Relaxed structures from a DFT study of gaseous TiCl3(OSiH3); name: trichloro(siloxo)titanium

They can include metastable forms and fragments. An ion may have rearranged or come apart. Learned potentials proposed many of the starting structures.

The neutral form of TiCl3(OSiH3) (3 Cl, 3 H, 1 O, 1 Si and 1 Ti atoms, singlet), relaxed in ωB97X-D3(BJ):
9
pbc="F F F"
Ti -0.577 0.14 1.509
Cl 1.099 0.367 2.879
Cl -1.867 1.89 1.612
Cl -1.708 -1.653 2
Si 0.631 -0.154 -1.654
O 0.04 -0.012 -0.106
H 0.161 1.011 -2.433
H 2.107 -0.176 -1.579
H 0.114 -1.414 -2.228

The cation of TiCl3(OSiH3) (3 Cl, 3 H, 1 O, 1 Si and 1 Ti atoms, charge +1, doublet), relaxed in ωB97X-D3(BJ):
9
pbc="F F F"
Ti -0.365 0.135 1.462
Cl 1.327 0.336 2.732
Cl -2.167 1.445 1.877
Cl -2.067 -1.189 2.161
Si 0.704 -0.155 -1.763
O 0.035 -0.023 -0.169
H 0.213 1.042 -2.463
H 2.161 -0.172 -1.556
H 0.159 -1.42 -2.283

The anion of TiCl3(OSiH3) (3 Cl, 3 H, 1 O, 1 Si and 1 Ti atoms, charge -1, doublet), relaxed in ωB97X-D3(BJ):
9
pbc="F F F"
Ti 0.212 -0.063 1.561
Cl 1.877 1.025 2.719
Cl -1.565 1.379 1.22
Cl -0.483 -1.854 2.831
Si -0.019 -0.088 -1.655
O 0.593 -0.462 -0.202
H 0.084 1.365 -1.96
H 0.746 -0.81 -2.717
H -1.444 -0.492 -1.797

The neutral form of TiCl2(OSiH3) (2 Cl, 3 H, 1 O, 1 Si and 1 Ti atoms, doublet), relaxed in ωB97X-D3(BJ):
8
pbc="F F F"
Ti 0.246 -0.666 -1.703
Cl 1.162 -2.663 -1.97
Cl -0.399 0.552 -3.436
Si -0.207 0.571 1.462
O 0.014 -0.028 -0.062
H -1.659 0.618 1.749
H 0.369 1.933 1.529
H 0.473 -0.317 2.432

The cation of TiCl2(OSiH3) (2 Cl, 3 H, 1 O, 1 Si and 1 Ti atoms, charge +1, singlet), relaxed in ωB97X-D3(BJ):
8
pbc="F F F"
Ti 0.658 -0.449 -1.704
Cl 0.912 -2.555 -1.707
Cl -0.77 0.267 -3.1
Si -0.207 0.579 1.423
O 0.392 0.158 -0.157
H -1.547 1.128 1.168
H 0.769 1.564 1.914
H -0.207 -0.693 2.163

The anion of TiCl2(OSiH3) (2 Cl, 3 H, 1 O, 1 Si and 1 Ti atoms, charge -1, triplet), relaxed in ωB97X-D3(BJ):
8
pbc="F F F"
Ti 0.233 -0.644 -1.756
Cl 1.465 -2.6 -2.227
Cl -0.697 0.387 -3.662
Si -0.197 0.563 1.505
O 0.004 0.033 0.01
H -1.613 0.95 1.793
H 0.634 1.771 1.803
H 0.171 -0.46 2.534
